Relaxed structures: CuInSiTe4

In CuInSiTe4, one Cu atom in 5 was replaced by Mn, Co or Zn. All runs used one cell of 35 atoms, in which the atoms and the lattice relaxed.

CuInSiTe4 (I-4), relaxed in r2SCAN+D4:
{"group": "I-4", "cell": {"a": 6.199, "c": 11.308}, "sites": [["Cu", "2a", 0, 0, 0], ["In", "2b", 0, 0, 0.5], ["Si", "2d", 0, 0.5, 0.75], ["Te", "8g", 0.2328, 0.2336, 0.8621]]}

Mn substituting for Cu in CuInSiTe4 (I-4), 1 in 5, spin-polarized, relaxed in r2SCAN:
{"group": "I-4", "cell": {"a": 14.152, "c": 11.328}, "sites": [["Cu", "8g", 0.1004, 0.299, 0.5005], ["In", "2b", 0, 0, 0.5], ["In", "8g", 0.0996, 0.3046, 0.9965], ["Mn", "2a", 0, 0, 0], ["Si", "2c", 0, 0.5, 0.25], ["Si", "8g", 0.1011, 0.7979, 0.7469], ["Te", "8g", 0.0367, 0.6501, 0.3636], ["Te", "8g", 0.0494, 0.1619, 0.6367], ["Te", "8g", 0.051, 0.1457, 0.1431], ["Te", "8g", 0.064, 0.6492, 0.8618], ["Te", "8g", 0.2388, 0.2518, 0.3647]]}

Mn substituting for Cu in CuInSiTe4 (I-4), 1 in 5, spin-polarized, relaxed in PBEsol:
{"group": "I-4", "cell": {"a": 13.791, "c": 11.223}, "sites": [["Cu", "8g", 0.1009, 0.3, 0.5003], ["In", "2b", 0, 0, 0.5], ["In", "8g", 0.0996, 0.3018, 0.9997], ["Mn", "2a", 0, 0, 0], ["Si", "2c", 0, 0.5, 0.25], ["Si", "8g", 0.1006, 0.7994, 0.7477], ["Te", "8g", 0.0382, 0.6559, 0.3608], ["Te", "8g", 0.0429, 0.1431, 0.1438], ["Te", "8g", 0.0556, 0.1604, 0.6387], ["Te", "8g", 0.0612, 0.6445, 0.8594], ["Te", "8g", 0.2405, 0.2568, 0.3612]]}

Co substituting for Cu in CuInSiTe4 (I-4), 1 in 5, spin-polarized, relaxed in r2SCAN:
{"group": "I-4", "cell": {"a": 13.971, "c": 11.359}, "sites": [["Co", "2a", 0, 0, 0], ["Cu", "8g", 0.1002, 0.3, 0.5002], ["In", "2b", 0, 0, 0.5], ["In", "8g", 0.1008, 0.3011, 0.9997], ["Si", "2c", 0, 0.5, 0.25], ["Si", "8g", 0.0993, 0.7999, 0.7502], ["Te", "8g", 0.0387, 0.6523, 0.362], ["Te", "8g", 0.048, 0.1384, 0.1339], ["Te", "8g", 0.0524, 0.1603, 0.6373], ["Te", "8g", 0.0603, 0.648, 0.863], ["Te", "8g", 0.239, 0.2513, 0.3625]]}

Co substituting for Cu in CuInSiTe4 (I-4), 1 in 5, spin-polarized, relaxed in PBEsol:
{"group": "I-4", "cell": {"a": 13.727, "c": 11.223}, "sites": [["Co", "2a", 0, 0, 0], ["Cu", "8g", 0.1, 0.7001, 0.4995], ["In", "2b", 0, 0, 0.5], ["In", "8g", 0.1013, 0.6989, 0.0007], ["Si", "2d", 0, 0.5, 0.75], ["Si", "8g", 0.0987, 0.199, 0.2492], ["Te", "8g", 0.0389, 0.3429, 0.6406], ["Te", "8g", 0.0429, 0.863, 0.8672], ["Te", "8g", 0.0577, 0.8404, 0.3599], ["Te", "8g", 0.06, 0.3561, 0.1396], ["Te", "8g", 0.2385, 0.7449, 0.6405]]}

Zn substituting for Cu in CuInSiTe4 (I-4), 1 in 5, relaxed in r2SCAN:
{"group": "I-4", "cell": {"a": 14.103, "c": 11.336}, "sites": [["Cu", "8g", 0.0998, 0.2991, 0.5003], ["In", "2b", 0, 0, 0.5], ["In", "8g", 0.1009, 0.3038, 0.9957], ["Si", "2c", 0, 0.5, 0.25], ["Si", "8g", 0.0993, 0.7991, 0.7486], ["Te", "8g", 0.0371, 0.6509, 0.3627], ["Te", "8g", 0.0497, 0.143, 0.1403], ["Te", "8g", 0.0512, 0.1615, 0.6375], ["Te", "8g", 0.0637, 0.6491, 0.8621], ["Te", "8g", 0.2368, 0.2509, 0.3621], ["Zn", "2a", 0, 0, 0]]}

Zn substituting for Cu in CuInSiTe4 (I-4), 1 in 5, relaxed in PBEsol:
{"group": "I-4", "cell": {"a": 13.881, "c": 11.197}, "sites": [["Cu", "8g", 0.0998, 0.2992, 0.5003], ["In", "2b", 0, 0, 0.5], ["In", "8g", 0.1009, 0.3036, 0.9955], ["Si", "2c", 0, 0.5, 0.25], ["Si", "8g", 0.0995, 0.799, 0.7485], ["Te", "8g", 0.0377, 0.655, 0.3605], ["Te", "8g", 0.0456, 0.1441, 0.1433], ["Te", "8g", 0.0552, 0.1613, 0.64], ["Te", "8g", 0.0634, 0.6448, 0.8594], ["Te", "8g", 0.2371, 0.2554, 0.3597], ["Zn", "2a", 0, 0, 0]]}

Zn substituting for Cu in CuInSiTe4 (I-4), 1 in 5, relaxed in r2SCAN+D4:
{"group": "I-4", "cell": {"a": 14.003, "c": 11.273}, "sites": [["Cu", "8g", 0.0998, 0.2991, 0.5004], ["In", "2b", 0, 0, 0.5], ["In", "8g", 0.1009, 0.3037, 0.9956], ["Si", "2c", 0, 0.5, 0.25], ["Si", "8g", 0.0994, 0.7991, 0.7486], ["Te", "8g", 0.0376, 0.6522, 0.362], ["Te", "8g", 0.0483, 0.1435, 0.141], ["Te", "8g", 0.0525, 0.1611, 0.6385], ["Te", "8g", 0.0633, 0.6477, 0.8611], ["Te", "8g", 0.2371, 0.2524, 0.3613], ["Zn", "2a", 0, 0, 0]]}
